Relaxed structures: Al0.3125Ga0.6875As/In0.625Ga0.375P on GaAs(001)

Each layer is strained to the substrate's lattice, and an alloy is one quasirandom cell.

A superlattice of the two layers (Al9As24Ga22In17P24), relaxed in r2SCAN:
96
Lattice="7.9917 0 0 0 7.9917 0 0 0 34.3345" pbc="T T T"
Al 0.011 7.99 0.749
Al 0.011 3.997 0.77
Ga 3.988 3.997 0.803
Al 3.989 7.99 0.782
As 1.992 0 2.179
As 6.005 0.002 2.161
As 1.99 3.995 2.2
As 6.006 3.993 2.181
Ga 1.997 1.994 3.595
Al 5.997 1.993 3.579
Ga 1.997 5.997 3.592
Ga 5.998 5.996 3.576
As 4.002 1.995 4.987
As 7.988 1.997 4.992
As 4.002 5.996 4.986
As 7.989 5.995 4.991
Ga 0.002 3.997 6.393
Ga 3.997 3.997 6.39
Ga 0.002 7.99 6.395
Ga 3.997 7.99 6.393
As 2 0.001 7.797
As 1.998 3.995 7.797
As 5.996 3.996 7.798
As 5.994 7.991 7.797
Al 1.996 1.998 9.2
Ga 5.996 1.997 9.201
Ga 1.997 5.994 9.196
Ga 5.997 5.994 9.201
As 0.003 1.989 10.614
As 3.994 1.993 10.601
As 0.003 6.002 10.613
As 3.996 5.998 10.601
Al 4.001 -0.001 12.01
Ga 3.998 3.997 11.997
Al 7.988 3.997 11.999
Al 7.99 7.99 12.036
As 2.018 0 13.426
As 5.977 0.001 13.435
As 1.999 3.995 13.396
As 5.993 3.993 13.403
Ga 2.021 2.013 14.823
Al 5.974 2.012 14.83
Ga 2.021 5.979 14.819
Ga 5.974 5.978 14.828
As 0.003 1.998 16.172
As 0.007 5.994 16.175
As 3.995 2.082 16.257
As 3.992 5.913 16.258
In 0.007 0.001 17.807
In 3.986 0.002 17.807
In 0.011 3.995 17.802
Ga 3.989 3.997 17.766
P 2.119 3.997 19.205
P 5.876 3.996 19.168
P 1.997 0.001 19.343
P 5.992 0.001 19.309
In 2.043 2.041 20.807
In 5.952 2.042 20.76
In 2.042 5.953 20.807
In 5.952 5.951 20.76
P 7.968 2.112 22.255
P 7.967 5.881 22.255
P 4.025 1.999 22.377
P 4.025 5.994 22.376
Ga 7.945 3.996 23.65
Ga 4.039 0 23.677
In 7.945 0 23.654
Ga 4.026 3.996 23.665
P 1.989 3.996 24.869
P 2.102 0 24.979
P 5.984 3.996 25.045
P 5.885 0 25.156
In 2.032 2.037 26.429
Ga 5.953 2.035 26.427
In 2.032 5.955 26.429
Ga 5.952 5.957 26.428
P 7.888 2 27.764
P 7.888 5.991 27.764
P 4.096 2.111 27.891
P 4.096 5.881 27.891
In 4.036 0 29.29
In 7.947 0 29.282
Ga 4.049 3.996 29.311
In 7.959 3.996 29.289
P 2.101 3.995 30.663
P 1.994 0 30.755
P 5.994 0 30.849
P 5.906 3.996 30.756
In 2.02 2.023 32.249
In 2.021 5.968 32.248
In 5.978 2.024 32.313
In 5.978 5.968 32.313
P 0.021 2.016 33.807
P 3.98 2.004 33.844
P 0.023 5.976 33.805
P 3.979 5.987 33.843
